Relaxed surfaces of SiBa2 (Fm-3m)

Miller indices refer to the conventional cell with roughly a = 8.0 Å. A slab's termination, or an adsorbate's site, needn't be the most stable one. Unless it was free, the lattice is the bulk crystal's, which may come from another functional.

A (111) slab with O added as an adsorbate (4 Ba, 1 O and 2 Si atoms), relaxed in r2SCAN with the first 3 atoms held:
7
Lattice="5.6508 0 0 -2.8254 4.8937 0 0 0 22.7207" pbc="T T F"
Ba 2.825 1.631 6.583
Si 0 0 7.789
Ba 0 3.262 8.982
Ba -2.78 4.876 11.417
Si -0.192 3.159 12.534
O -1.277 4.221 13.385
Ba 2.803 1.459 13.799

A (111) slab with O added as an adsorbate (4 Ba, 1 O and 2 Si atoms), relaxed in r2SCAN with the first 3 atoms held:
7
Lattice="5.6508 0 0 -2.8254 4.8937 0 0 0 22.7207" pbc="T T F"
Ba 2.825 1.631 6.583
Si 0 0 7.789
Ba 0 3.262 8.982
Ba 5.459 0.112 11.101
O 1.13 2.638 11.384
Si -0.21 3.376 12.284
Ba 2.584 1.783 13.275

A (111) slab (4 Ba and 2 Si atoms), relaxed in r2SCAN with the first 3 atoms held:
6
Lattice="5.6508 0 0 -2.8254 4.8937 0 0 0 22.7207" pbc="T T F"
Ba 2.825 1.631 6.583
Si 0 0 7.789
Ba 0 3.262 8.982
Ba 5.649 0.001 11.238
Si 0.001 3.261 12.428
Ba 2.825 1.63 13.619

A (111) slab with S added as an adsorbate (4 Ba, 1 S and 2 Si atoms), relaxed in r2SCAN with the first 3 atoms held:
7
Lattice="5.6508 0 0 -2.8254 4.8937 0 0 0 22.7207" pbc="T T F"
Ba 2.825 1.631 6.583
Si 0 0 7.789
Ba 0 3.262 8.982
Ba 5.644 0.01 11.12
Si -0.008 3.274 12.172
Ba 2.821 1.652 13.865
S 0.018 3.297 14.423

A (111) slab with S added as an adsorbate (4 Ba, 1 S and 2 Si atoms), relaxed in r2SCAN with the first 3 atoms held:
7
Lattice="5.6508 0 0 -2.8254 4.8937 0 0 0 22.7207" pbc="T T F"
Ba 2.825 1.631 6.583
Si 0 0 7.789
Ba 0 3.262 8.982
Ba 0.005 0.085 11.311
Si 0.014 3.192 12.345
S 0.009 1.58 14.031
Ba 2.833 2.529 14.048

A (111) slab with S added as an adsorbate (4 Ba, 1 S and 2 Si atoms, net moment 2 μB), relaxed in r2SCAN with the first 3 atoms held:
7
Lattice="5.6508 0 0 -2.8254 4.8937 0 0 0 22.7207" pbc="T T F"
Ba 2.825 1.631 6.583
Si 0 0 7.789
Ba 0 3.262 8.982
Ba 0.001 0.001 11.76
Si 0.007 3.267 12.232
Ba 2.817 1.627 14.569
S 2.811 4.886 14.753
